Relaxed structures: amorphous SiO2/HfO2 with an oxide layer of 75% Nb and 25% P

Each slab has the added oxide between SiO2 below and HfO2 above. Learned potentials melted, quenched and relaxed it. DFT then relaxed only its middle, for up to 12 steps.

A slab (Hf24Nb6O116P2Si24), relaxed in r2SCAN:
172
Lattice="10.5 0 0 0 10.5 0 0 0 30" pbc="T T F"
O 1.498 8.148 5.194
O 4.139 8.991 5.324
O 9.318 9.075 5.296
O 3.448 6.298 5.614
O 6.758 9.815 5.564
Si 2.994 7.885 5.797
Si 0.307 8.926 5.985
O 0.81 10.486 6.088
Si 5.265 9.789 6.25
Si 8.231 9.89 6.222
O 5.073 0.924 6.424
O 8.931 0.849 6.614
O 4.364 3.748 6.655
O 0.397 2.699 6.866
Si 3.603 5.219 6.875
Si 0.012 1.104 6.977
Si 4.455 2.186 7.261
O 2.082 4.79 7.305
O 2.825 8.132 7.405
O 10.45 8.149 7.404
O 2.952 1.601 7.46
O 5.263 8.869 7.627
O 8.076 9.159 7.655
Si 1.056 3.74 7.975
O 4.382 6.175 7.983
O 8.307 6.559 8.075
Si 9.045 8.014 8.233
Si 4.171 7.804 8.263
O 0.596 0.721 8.475
O 5.297 2.321 8.66
Si 2.056 1.378 8.793
O 6.665 4.502 8.775
O 10.365 4.466 8.782
O 1.793 2.936 9.18
Si 7.588 5.731 9.284
Si 6.237 3.206 9.628
O 3.907 8.215 9.769
O 9.192 8.335 9.793
O 7.381 2.143 9.994
O 2.73 0.681 10.094
O 6.449 6.541 10.138
Si 9.977 4.272 10.369
O 8.636 5.192 10.415
O 9.672 2.765 10.89
O 9.065 0.223 11.005
O 5.669 4.03 10.951
Si 8.763 9.127 11.139
O 5.067 0.345 11.173
Si 8.444 1.725 11.15
Si 5.622 5.644 11.229
O 4.062 6.123 11.287
Si 3.638 7.693 11.262
Si 3.588 0.982 11.448
O 0.629 4.784 11.4
O 7.152 9.057 11.4
O 2.086 7.967 11.648
O 3.574 2.583 11.734
Si 5.795 9.656 12.032
O 9.656 8.264 12.211
O 4.687 8.476 12.217
O 7.64 1.867 12.537
O 6.326 6.007 12.656
O 3.026 0.314 12.832
Si 0.883 4.697 13.001
Nb 0.869 8.098 13.112
Si 3.688 3.266 13.217
O 0.43 10.01 13.395
O 2.069 3.668 13.476
O 1.045 6.223 13.52
O 6.1 10.283 13.485
O 9.932 4.242 13.675
O 4.299 4.704 13.686
O 4.844 2.314 13.925
Nb 6.634 1.451 14.202
O 2.367 8.644 14.235
Si 2.872 10.193 14.325
Nb 5.66 5.814 14.403
O 10.264 2.029 14.602
O 8.312 0.237 14.687
O 7.949 3.077 14.78
P 9.436 3.296 14.806
Nb 10.075 0.105 14.966
O 4.925 7.341 15.059
O 7.364 5.764 15.205
O 10.211 8.338 15.242
O 4.232 10.124 15.231
O 1.914 0.555 15.338
O 6.325 1.373 16.018
O 9.852 3.911 16.166
O 0.552 6.233 16.342
O 5.438 4.99 16.459
P 10.199 7.473 16.518
Hf 4.538 8.745 16.525
O 2.808 4.73 16.73
O 10.361 0.226 16.827
O 8.735 7.088 16.908
Nb 7.113 6.036 17.118
Nb 1.005 4.381 17.188
Hf 1.716 0.641 17.364
Si 4.249 4.399 17.441
O 2.801 9.009 17.419
O 1.361 2.577 17.581
O 4.463 2.837 17.625
O 6.031 7.447 17.642
O 0.142 8.266 17.738
Hf 5.819 1.4 17.945
O 5.507 9.873 17.915
O 7.646 1.503 18.577
O 7.594 5.062 18.603
O 0.691 4.999 18.849
O 4.345 5.203 18.83
O 3.363 0.527 18.93
O 0.835 10.373 19.197
O 7.952 9.481 19.327
Hf 2.578 9.034 19.485
Hf 6.104 8.691 19.576
Hf 9.809 8.759 19.564
O 4.13 7.877 19.9
O 5.717 1.756 20.131
O 9.249 6.974 20.199
O 1.18 7.79 20.188
Hf 7.724 0.88 20.426
O 6.432 6.99 20.479
Hf 7.81 5.509 20.622
Hf 4.475 5.923 20.64
O 9.374 2.007 20.662
Hf 0.678 5.888 20.688
Hf 0.588 1.151 20.828
Hf 3.88 1.242 20.769
O 2.244 2.295 20.837
O 2.569 5.241 21.112
O 6.029 9.923 21.119
O 6.002 4.645 21.191
O 9.586 4.707 21.228
O 9.677 9.982 21.19
O 2.62 10.091 21.217
O 0.785 0.719 22.826
O 4.27 0.712 22.82
O 7.789 0.713 22.825
O 0.786 5.968 22.821
O 4.286 5.964 22.824
O 7.768 5.967 22.826
O 0.78 3.445 23.023
O 4.279 3.435 23.007
O 7.774 3.441 23.013
O 0.785 8.691 23.013
O 4.283 8.687 23.015
O 7.786 8.691 23.023
Hf 2.533 4.558 23.304
Hf 6.025 4.561 23.308
Hf 9.527 4.556 23.306
Hf 2.533 9.809 23.306
Hf 6.032 9.802 23.305
Hf 9.536 9.81 23.312
Hf 0.781 1.972 24.409
Hf 4.277 1.971 24.401
Hf 7.777 1.974 24.404
Hf 0.784 7.224 24.404
Hf 4.282 7.221 24.408
Hf 7.781 7.22 24.41
O 2.529 0.68 24.781
O 6.027 0.68 24.768
O 9.534 0.682 24.783
O 2.534 3.123 24.832
O 6.024 3.121 24.832
O 9.523 3.121 24.831
O 2.534 5.931 24.775
O 6.027 5.929 24.786
O 9.53 5.931 24.772
O 2.532 8.373 24.834
O 6.031 8.371 24.835
O 9.537 8.371 24.835

A slab (Hf24Nb6O116P2Si24), relaxed in r2SCAN:
172
Lattice="10.5 0 0 0 10.5 0 0 0 30" pbc="T T F"
O 9.98 6.447 5.161
O 8.835 9.25 5.181
O 1.002 4.284 5.507
O 8.344 1.584 5.588
Si 9.176 7.733 5.799
O 3.7 4.014 5.924
O 8.813 4.104 5.902
O 4.013 0.08 5.962
O 2.123 1.965 6.027
Si 10.143 5.045 6.001
O 7.734 7.048 5.991
O 5.351 8.254 5.955
Si 8.335 0.041 6.11
O 6.27 3.27 6.173
Si 2.203 3.553 6.332
Si 7.845 2.907 6.423
O 1.362 9.98 6.386
O 6.756 10.362 6.449
O 5.545 5.747 6.542
Si 2.582 0.539 6.615
Si 5.262 9.753 6.578
Si 5.084 4.227 6.74
Si 6.294 7.138 6.672
O 10.095 8.07 7.096
O 9.394 0.018 7.365
Si 0.196 9.522 7.451
O 10.331 5.324 7.603
O 1.98 3.914 7.921
O 7.871 2.614 8.038
O 2.798 0.661 8.214
O 6.611 7.559 8.22
O 4.989 9.603 8.165
O 4.756 4.007 8.31
Si 0.583 4.335 8.65
O 10.26 2.956 8.823
O 0.914 9.46 8.9
Si 5.926 8.696 9.156
Si 8.813 2.469 9.345
Si 2.07 10.446 9.456
O 7.064 9.638 9.775
Si 4.428 3.79 9.868
O 8.879 0.997 9.96
O 0.97 5.169 9.978
O 3.225 9.702 10.242
O 3.708 2.436 10.333
O 5.059 7.938 10.288
O 3.597 5.032 10.442
O 1.507 1.035 10.493
O 8.312 3.499 10.562
O 5.889 3.756 10.613
O 2.486 7.321 10.696
Si 8.016 10.412 10.812
Si 2.21 5.753 10.859
Si 3.673 8.378 10.999
Si 2.612 1.826 11.389
P 7.128 3.888 11.506
O 8.931 9.339 11.633
O 7.188 0.729 11.928
O 7.272 5.372 11.889
O 1.718 3.015 12.012
O 1.875 5.558 12.429
O 3.329 0.922 12.5
O 3.879 8.746 12.552
O 7.039 3.088 12.77
O 6.751 8.221 12.761
Si 8.257 8.787 13.023
Si 1.609 4.152 13.145
Nb 7.107 6.432 13.568
O 8.838 7.377 13.614
Nb 7.47 1.265 13.794
O 0.169 4.122 13.866
Nb 3.757 10.088 13.903
O 9.295 1.908 14.021
O 8.208 10.033 14.076
O 5.314 6.519 14.222
O 5.665 0.702 14.337
O 2.737 3.805 14.262
O 2.001 9.734 14.421
Si 10.186 2.933 14.87
O 7.582 5.154 14.85
O 3.462 1.298 15.118
O 4.402 8.837 15.227
Si 2.578 2.625 15.368
O 1.033 2.231 15.485
O 7.18 2.35 15.498
Si 5.215 7.471 15.576
O 6.789 7.896 15.753
O 9.858 8.611 15.959
Hf 5.278 1.899 16.073
Nb 1.126 9.172 16.093
O 9.452 3.539 16.163
O 3.548 3.144 16.572
Nb 7.769 4.259 16.606
O 1.985 7.822 16.707
O 4.635 6.555 16.785
O 5.825 3.893 16.92
Hf 8.262 8.236 17.082
O 8.248 6.068 17.153
O 1.179 0.008 17.446
O 5.179 0.57 17.436
Hf 4.127 4.828 17.629
O 8.224 10.268 17.737
O 1.992 4.553 17.82
O 8.058 3.984 18.517
O 7.006 7.753 18.699
O 9.585 7.767 18.743
O 9.986 2.003 18.974
O 6.692 1.968 19.069
P 1.497 5.269 19.067
O 10.462 5.327 19.126
Nb 8.289 0.824 19.226
Hf 8.301 6.005 19.243
O 2.518 6.438 19.163
Hf 1.088 0.621 19.292
O 3.062 1.331 19.302
Hf 5.066 0.605 19.379
O 4.325 4.013 19.443
O 6.456 5.469 19.875
O 4.493 9.248 19.859
O 1.593 9.383 20.115
O 6.888 10.177 20.143
O 9.725 10.28 20.122
O 1.658 4.347 20.342
Hf 6.777 3.601 20.423
Hf 10.045 3.364 20.542
Hf 3 7.953 20.53
Hf 6.357 8.212 20.469
Hf 10.178 8.369 20.52
Hf 3.146 2.889 20.578
O 8.562 4.627 20.905
O 1.226 1.961 21.022
O 4.933 1.977 21.045
O 8.384 2.098 20.998
O 8.322 7.406 21.007
O 1.196 7.139 21.143
O 4.749 7.108 21.115
O 3.06 3.163 22.688
O 6.565 3.168 22.69
O 10.062 3.165 22.684
O 3.075 8.417 22.695
O 6.571 8.419 22.7
O 10.066 8.414 22.697
O 3.066 0.641 22.885
O 6.567 0.644 22.891
O 10.066 0.64 22.878
O 3.066 5.894 22.882
O 6.566 5.895 22.89
O 10.066 5.893 22.883
Hf 1.315 1.759 23.169
Hf 4.815 1.759 23.176
Hf 8.318 1.759 23.172
Hf 1.317 7.01 23.177
Hf 4.818 7.011 23.181
Hf 8.318 7.013 23.182
Hf 3.063 4.424 24.269
Hf 6.565 4.424 24.274
Hf 10.064 4.423 24.267
Hf 3.068 9.675 24.276
Hf 6.568 9.677 24.281
Hf 10.068 9.677 24.274
O 1.313 3.134 24.637
O 4.813 3.134 24.643
O 8.315 3.135 24.641
O 1.32 8.385 24.646
O 1.315 0.327 24.7
O 4.814 0.327 24.705
O 8.321 0.328 24.702
O 1.315 5.573 24.698
O 4.812 5.573 24.705
O 8.317 5.574 24.702
O 4.818 8.387 24.651
O 8.318 8.386 24.654

A slab (Hf24Nb6O116P2Si24), relaxed in r2SCAN:
172
Lattice="10.5 0 0 0 10.5 0 0 0 30" pbc="T T F"
O 6.786 10.088 5.231
O 9.535 0.22 5.437
O 4.285 0.281 5.425
O 1.712 0.873 5.36
O 4.627 8.132 5.491
O 4.343 5.45 5.738
O 7.779 2.079 5.791
O 3.583 2.873 5.783
O 2.183 6.984 5.806
Si 5.308 9.598 5.842
Si 8.001 0.454 5.969
Si 3.167 1.306 5.992
O 9.868 6.897 6.116
Si 0.483 0.132 6.171
Si 3.774 6.914 6.202
O 8.024 4.979 6.382
O 0.832 9.074 6.445
Si 4.42 4.039 6.566
Si 0.841 7.464 6.594
Si 7.532 3.424 6.715
O 5.934 3.531 6.773
Si 8.569 6.41 7.005
O 7.524 7.674 7.247
O 5.565 9.463 7.439
O 7.997 10.326 7.498
O 0.487 0.898 7.618
O 3.092 1.121 7.597
O 3.866 6.94 7.847
Si 7.041 9.083 8.001
O 8.294 2.97 8.066
O 3.903 4.361 8.08
O 1.005 6.893 8.118
O 9.058 6.115 8.515
Si 1.804 0.98 8.563
Si 3.947 5.738 8.953
Si 10.321 6.794 9.215
O 1.962 10.129 9.437
O 6.855 8.807 9.546
O 1.551 2.19 9.627
O 5.482 5.601 9.622
Si 7.979 2.941 9.678
O 6.435 2.5 9.77
O 9.911 8.269 9.752
O 7.926 4.458 10.233
O 3.043 6.148 10.23
O 3.978 2.289 10.264
O 0.245 5.881 10.451
Si 6.689 5.378 10.685
O 5.84 0.293 10.803
Si 5.413 1.831 10.804
O 8.859 2.03 10.757
Si 2.515 2.237 10.938
Si 6.78 9.507 10.993
Si 1.96 9.925 11.046
O 7.271 6.794 11.217
O 2.904 8.64 11.283
Si 9.686 8.802 11.274
O 8.349 9.681 11.373
Si 2.975 7.055 11.596
O 0.462 9.724 11.629
O 2.479 0.807 11.729
O 2.172 3.506 11.89
Si 0.195 6.25 12.024
O 6.116 4.941 12.197
O 6.073 8.771 12.238
O 5.415 2.339 12.338
O 9.706 7.507 12.279
Si 9.102 1.98 12.407
O 1.685 6.661 12.46
O 4.206 6.785 12.59
O 0.136 2.301 12.787
O 10.384 4.869 12.769
Nb 6.062 6.962 12.778
O 8.181 3.233 12.931
Si 0.961 3.673 12.972
O 8.706 0.746 13.394
Nb 6.47 3.23 13.623
O 1.655 3.999 14.401
O 6.65 7.098 14.462
O 6.646 1.82 14.692
O 6.25 4.492 15.047
Nb 8.082 0.353 15.225
O 6.666 9.747 15.455
O 3.91 8.261 15.744
O 10.295 3.314 15.922
P 1.27 3.742 15.909
O 9.362 9.568 15.99
Hf 5.799 7.98 16.18
O 2.162 2.614 16.327
P 5.741 4.566 16.538
O 8.43 1.516 16.613
O 4.592 3.58 16.637
O 1.467 5.03 16.716
O 5.349 6.009 16.747
O 2.805 0.031 17.076
Hf 3.788 1.738 17.297
O 0.874 7.829 17.285
O 7.585 7.989 17.415
Hf 2.946 8.577 17.433
O 6.865 4.179 17.506
Nb 9.403 8.746 17.711
Nb 9.426 2.866 17.762
O 5.559 1.099 17.873
O 5.013 8.376 18.045
O 9.841 4.623 18.242
O 0.282 1.932 18.444
Nb 0.769 6.123 18.371
O 2.624 6.555 18.783
O 9.609 7.157 18.833
O 10.459 9.79 18.933
O 8.056 9.711 19.036
O 3.002 2.169 19.059
O 8.054 2.553 19.072
O 2.702 9.474 19.348
Hf 6.776 0.914 19.423
Hf 6.572 8.069 19.361
Hf 1.526 0.626 19.541
O 7.283 6.153 19.525
Hf 6.75 4.188 19.646
O 4.829 4.634 20.009
O 0.527 5.808 20.229
O 5.746 9.865 20.228
O 5.808 2.383 20.411
O 5.004 7.473 20.559
Hf 3.475 6.111 20.654
Hf 9.044 6.123 20.723
Hf 3.893 2.771 20.819
Hf 3.946 9.32 20.896
Hf 9.31 9.913 20.86
O 0.392 0.565 21.089
O 7.945 0.702 21.232
O 3.052 0.823 21.198
O 8.011 4.456 21.211
O 8.268 7.973 21.157
O 2.696 4.313 21.308
O 2.623 7.814 21.372
O 3.96 2.591 22.94
O 9.211 2.587 22.936
O 3.96 6.09 22.938
O 9.209 6.086 22.936
O 3.96 9.588 22.939
O 9.209 9.585 22.937
O 1.431 2.587 23.135
O 6.682 2.586 23.133
O 1.432 6.089 23.133
O 6.681 6.086 23.132
O 1.432 9.589 23.134
O 6.681 9.587 23.132
Hf 2.544 0.838 23.423
Hf 7.794 0.837 23.419
Hf 2.545 4.34 23.422
Hf 7.795 4.337 23.419
Hf 2.546 7.839 23.421
Hf 7.794 7.837 23.419
Hf 5.209 2.587 24.524
Hf 10.457 2.586 24.522
Hf 5.208 6.086 24.522
Hf 10.457 6.086 24.522
Hf 5.208 9.586 24.523
Hf 10.458 9.586 24.523
O 1.103 0.836 24.946
O 3.911 0.84 24.897
O 6.353 0.836 24.945
O 9.16 0.839 24.894
O 1.101 4.337 24.944
O 3.911 4.343 24.898
O 6.353 4.336 24.944
O 9.161 4.338 24.895
O 1.103 7.837 24.946
O 3.911 7.84 24.898
O 6.354 7.836 24.942
O 9.16 7.837 24.894

A slab (Hf24Nb6O116P2Si24), relaxed in r2SCAN:
172
Lattice="10.5 0 0 0 10.5 0 0 0 30" pbc="T T F"
O 10.209 9.089 5.377
O 5.078 9.391 5.442
O 7.659 10.104 5.368
O 9.969 1.146 5.465
O 5.818 1.536 5.482
O 4.571 6.675 5.558
O 2.568 8.235 5.578
O 1.618 2.688 5.728
Si 6.171 0 5.943
O 4.926 4.071 5.929
Si 9.177 10.267 5.898
O 2.42 5.132 5.969
Si 4.148 8.184 6.032
O 7.561 3.459 6.117
Si 1.2 8.951 6.092
O 1.77 10.483 6.103
Si 0.911 1.338 6.234
Si 6.017 2.934 6.322
Si 4.015 5.354 6.346
Si 1.333 4.062 6.562
O 10.188 4.301 6.569
Si 8.727 3.839 7.206
O 0.701 8.116 7.396
O 9.097 10.41 7.538
O 6.209 0.022 7.573
O 4.386 8.223 7.654
O 0.667 1.459 7.833
O 5.759 2.565 7.892
O 4.184 5.686 7.955
O 1.819 3.884 8.084
O 8.077 5.046 8.067
O 8.884 2.545 8.18
Si 9.695 1.157 8.424
Si 5.887 1.155 8.683
Si 4.749 7.035 8.715
O 6.361 6.863 8.925
Si 0.97 7.788 8.93
O 1.377 6.224 9.184
O 2.188 8.782 9.3
O 4.489 0.793 9.438
Si 7.388 5.687 9.371
Si 1.714 4.654 9.488
O 6.984 1.277 9.876
O 9.791 0.745 9.952
O 10.297 8.204 9.971
O 0.475 3.847 10.127
O 6.578 4.569 10.247
O 4.105 7.393 10.194
O 8.565 6.234 10.354
O 2.947 4.452 10.552
Si 2.919 8.412 10.69
Si 4.12 0.665 11.015
O 8.757 3.387 11.187
O 3.351 9.799 11.361
Si 9.726 0.669 11.537
Si 6.84 1.269 11.504
O 3.301 1.975 11.477
Si 10.373 3.621 11.594
Si 7.325 4.028 11.591
Si 0.158 8.338 11.56
O 1.728 7.838 11.69
O 5.498 0.462 11.847
Si 3.017 3.528 11.909
Si 8.94 6.084 11.942
O 0.035 9.878 12.044
O 8.196 0.581 12.078
O 10.464 1.982 12.172
O 6.535 2.738 12.162
O 10.162 5.086 12.318
O 9.527 7.525 12.403
O 1.509 3.594 12.569
O 7.605 5.339 12.551
O 4.017 3.969 13.1
O 6.654 0.101 14.217
Hf 0.87 2.401 14.207
O 9.304 1.944 14.533
O 0.951 0.424 14.642
O 2.844 2.024 14.581
O 4.121 9.961 14.598
Nb 4.37 3.184 14.894
O 6.232 4.075 14.902
Nb 8.388 0.513 15.129
P 5.448 10.497 15.19
O 9.453 9.524 15.38
O 0.642 3.679 15.636
O 8.469 5.061 15.559
Nb 2.403 10.368 15.588
O 5.221 1.437 15.681
P 6.987 4.937 15.911
O 0.085 6.893 15.914
O 6.307 6.35 15.988
O 3.727 4.093 16.201
O 5.901 9.468 16.219
O 1.615 8.963 16.41
Hf 10.258 5.128 16.581
O 7.973 0.87 16.831
Nb 9.953 8.382 16.894
O 2.771 0.822 17.125
O 8.226 7.853 17.131
O 6.905 4.276 17.287
Nb 6.15 7.77 17.361
O 4.277 7.814 17.647
O 1.511 5.345 17.93
O 9.698 9.823 18.346
O 9.334 5.296 18.4
O 0.415 7.575 18.566
O 6.378 6.449 18.691
O 6.65 9.384 18.712
O 9.086 2.409 18.771
O 1.247 2.519 18.806
Hf 8.034 0.553 18.899
O 6.653 2.194 18.87
Hf 2.572 7.565 18.852
Hf 7.87 3.979 19.049
Hf 2.584 0.909 19.111
Nb 2.361 4.152 19.059
O 2.02 9.477 19.139
O 3.766 2.814 19.306
O 3.573 5.578 19.511
O 4.268 0.474 20.101
Hf 10.25 6.136 20.236
Hf 0.1 9.253 20.166
Hf 5.41 2.212 20.324
O 4.104 7.909 20.25
Hf 10.357 2.367 20.361
Hf 5.335 6.185 20.365
Hf 5.522 9.352 20.377
O 9.377 0.544 20.48
O 6.323 4.223 20.58
O 9.245 4.2 20.647
O 9.316 7.754 20.61
O 1.417 4.282 20.692
O 1.446 7.441 20.74
O 6.711 0.599 20.809
O 1.383 0.834 20.785
O 6.57 7.683 20.921
O 0.229 2.425 22.444
O 5.48 2.427 22.448
O 0.235 5.928 22.447
O 5.483 5.926 22.447
O 0.232 9.43 22.447
O 5.483 9.428 22.449
O 2.758 2.427 22.646
O 8.009 2.426 22.644
O 2.762 5.925 22.645
O 8.011 5.926 22.642
O 2.761 9.427 22.645
O 8.01 9.427 22.651
Hf 1.647 0.675 22.93
Hf 6.898 0.676 22.934
Hf 1.648 4.176 22.931
Hf 6.897 4.176 22.931
Hf 1.649 7.676 22.931
Hf 6.899 7.676 22.933
Hf 4.233 2.426 24.035
Hf 9.484 2.425 24.032
Hf 4.235 5.925 24.034
Hf 9.484 5.925 24.032
Hf 4.235 9.426 24.034
Hf 9.487 9.425 24.035
O 0.283 0.677 24.404
O 5.531 0.678 24.406
O 0.28 4.176 24.402
O 5.53 4.175 24.404
O 0.282 7.677 24.403
O 5.532 7.674 24.405
O 3.09 0.676 24.457
O 8.341 0.678 24.459
O 3.088 4.177 24.46
O 8.339 4.176 24.455
O 3.091 7.677 24.456
O 8.341 7.673 24.459

A slab (Hf24Nb6O116P2Si24), relaxed in r2SCAN:
172
Lattice="10.5 0 0 0 10.5 0 0 0 31" pbc="T T F"
O 7.376 3.233 5.446
O 6.539 0.26 5.854
Si 7.037 1.801 6.231
O 9.09 5.178 6.346
O 6.461 5.6 6.4
Si 7.638 4.477 6.487
O 8.537 1.467 6.759
O 10.352 9.984 6.815
O 4.227 7.091 6.86
O 6.605 8.215 6.918
O 0.634 2.072 7.039
O 5.668 2.308 6.971
O 10.481 7.232 7.074
Si 6.073 9.755 7.07
Si 5.798 6.813 7.229
O 4.453 9.65 7.207
Si 9.944 0.983 7.345
O 2.06 8.692 7.341
O 3.15 3.108 7.436
O 0.946 4.693 7.448
Si 10.15 5.696 7.471
Si 0.469 8.68 7.591
Si 3.575 8.362 7.677
Si 1.544 3.213 7.777
O 7.687 3.846 7.985
Si 4.573 2.698 8.097
O 6.627 10.364 8.486
O 5.784 6.479 8.836
O 9.738 0.863 8.946
O 5.279 3.87 9.011
O 9.519 5.755 8.964
O 4.537 1.378 9.053
O 0.088 8.867 9.173
O 3.736 7.984 9.266
O 1.504 2.949 9.365
Si 6.876 3.673 9.369
Si 5.978 0.838 9.618
O 6.978 2.112 9.813
Si 5.142 7.474 9.907
Si 10.033 10.163 10.023
O 6.375 8.503 10.147
O 7.76 4.556 10.459
Si 9.014 5.643 10.477
Si 1.307 2.037 10.709
O 0.751 0.479 10.765
O 8.431 7.052 10.933
O 8.727 9.623 10.922
O 5.793 0.276 11.147
O 2.835 2.001 11.241
Si 7.619 8.391 11.191
O 4.793 6.832 11.322
O 10.366 5.513 11.417
O 0.442 2.848 11.83
O 4.056 3.982 12.649
O 6.784 8.059 12.607
Si 5.256 0.057 12.673
Si 3.384 2.499 12.661
Si 0.59 6.197 12.711
Si 5.163 7.635 12.691
O 4.465 9.117 12.766
O 0.981 7.777 12.886
O 4.415 1.361 13.116
O 1.996 5.457 13.164
Si 0.557 2.562 13.438
O 10.383 1.094 13.633
Si 3.55 5.185 13.663
O 4.509 6.546 13.724
O 2.172 2.471 13.766
O 6.359 0.037 13.881
O 9.942 6.196 13.902
O 10.359 3.612 14.409
Hf 0.426 7.997 14.825
O 9.604 9.438 14.929
Si 9.688 0.555 14.972
O 3.612 4.525 15.138
O 8.313 1.259 15.312
O 6.109 2.766 15.346
Nb 6.4 0.977 15.543
Hf 9.767 5.073 15.644
O 4.532 0.966 16.026
O 0.225 0.96 16.189
Hf 4.194 2.923 16.163
O 0.356 6.567 16.185
O 1.593 9.044 16.167
O 7.883 5.631 16.256
O 7.562 7.963 17.164
O 6.952 0.027 17.312
O 10.443 4.047 17.308
O 2.556 2.998 17.431
Nb 0.788 10.156 17.382
P 7.662 6.464 17.534
O 5.292 3.171 17.848
O 9.855 9.014 18.054
O 6.378 6.092 18.28
O 2.086 0.397 18.416
O 8.914 6.237 18.409
Nb 8.047 9.503 18.36
Nb 1.311 3.834 18.46
O 9.384 0.879 18.556
O 2.417 5.351 18.899
P 5.402 3.1 19.341
O 0.855 2.488 19.848
O 6.819 2.877 19.819
O 7.561 8.057 19.826
O 4.315 2.178 19.995
O 4.886 4.446 20.003
O 0.379 5.014 20.244
O 0.726 7.534 20.174
O 3.883 9.93 20.216
O 7.845 10.468 20.184
Hf 5.926 6.358 20.294
O 3.957 7.065 20.297
Hf 2.58 0.871 20.398
Nb 9.531 0.969 20.373
Hf 9.329 6.422 20.401
O 0.617 10.396 20.421
Nb 2.203 6.376 20.54
O 7.67 5.352 20.597
O 9.249 2.588 21.401
Hf 0.597 3.669 21.735
Hf 7.488 9.135 21.746
O 2.413 2.528 21.83
Hf 7.461 3.72 21.793
O 5.946 7.756 21.758
O 9.289 7.876 21.824
Hf 0.613 8.92 21.836
Hf 4.168 8.863 21.792
Hf 4.253 3.506 21.894
O 2.323 5.096 22.025
O 2.317 7.776 22.057
O 5.734 5.124 22.214
O 2.346 10.328 22.24
O 9.34 10.407 22.205
O 5.881 2.569 22.256
O 9.432 4.962 22.286
O 5.821 10.19 22.282
O 0.594 3.934 23.891
O 4.088 3.935 23.89
O 7.591 3.939 23.885
O 0.589 9.185 23.888
O 4.097 9.187 23.886
O 7.587 9.187 23.888
O 0.59 1.21 24.088
O 4.093 1.21 24.081
O 7.591 1.215 24.072
O 0.594 6.46 24.083
O 4.091 6.462 24.079
O 7.59 6.463 24.081
Hf 2.34 0.098 24.371
Hf 5.843 0.095 24.37
Hf 9.338 0.098 24.371
Hf 2.342 5.345 24.375
Hf 5.84 5.347 24.37
Hf 9.341 5.349 24.371
Hf 0.591 2.683 25.475
Hf 4.093 2.68 25.472
Hf 7.591 2.681 25.467
Hf 0.591 7.931 25.471
Hf 4.093 7.931 25.47
Hf 7.59 7.932 25.472
O 2.34 3.973 25.849
O 5.84 3.972 25.841
O 9.339 3.975 25.842
O 2.341 9.225 25.84
O 5.84 9.224 25.846
O 9.336 9.225 25.843
O 2.343 1.532 25.898
O 5.846 1.53 25.895
O 9.336 1.534 25.898
O 2.343 6.784 25.898
O 5.84 6.781 25.898
O 9.341 6.783 25.897
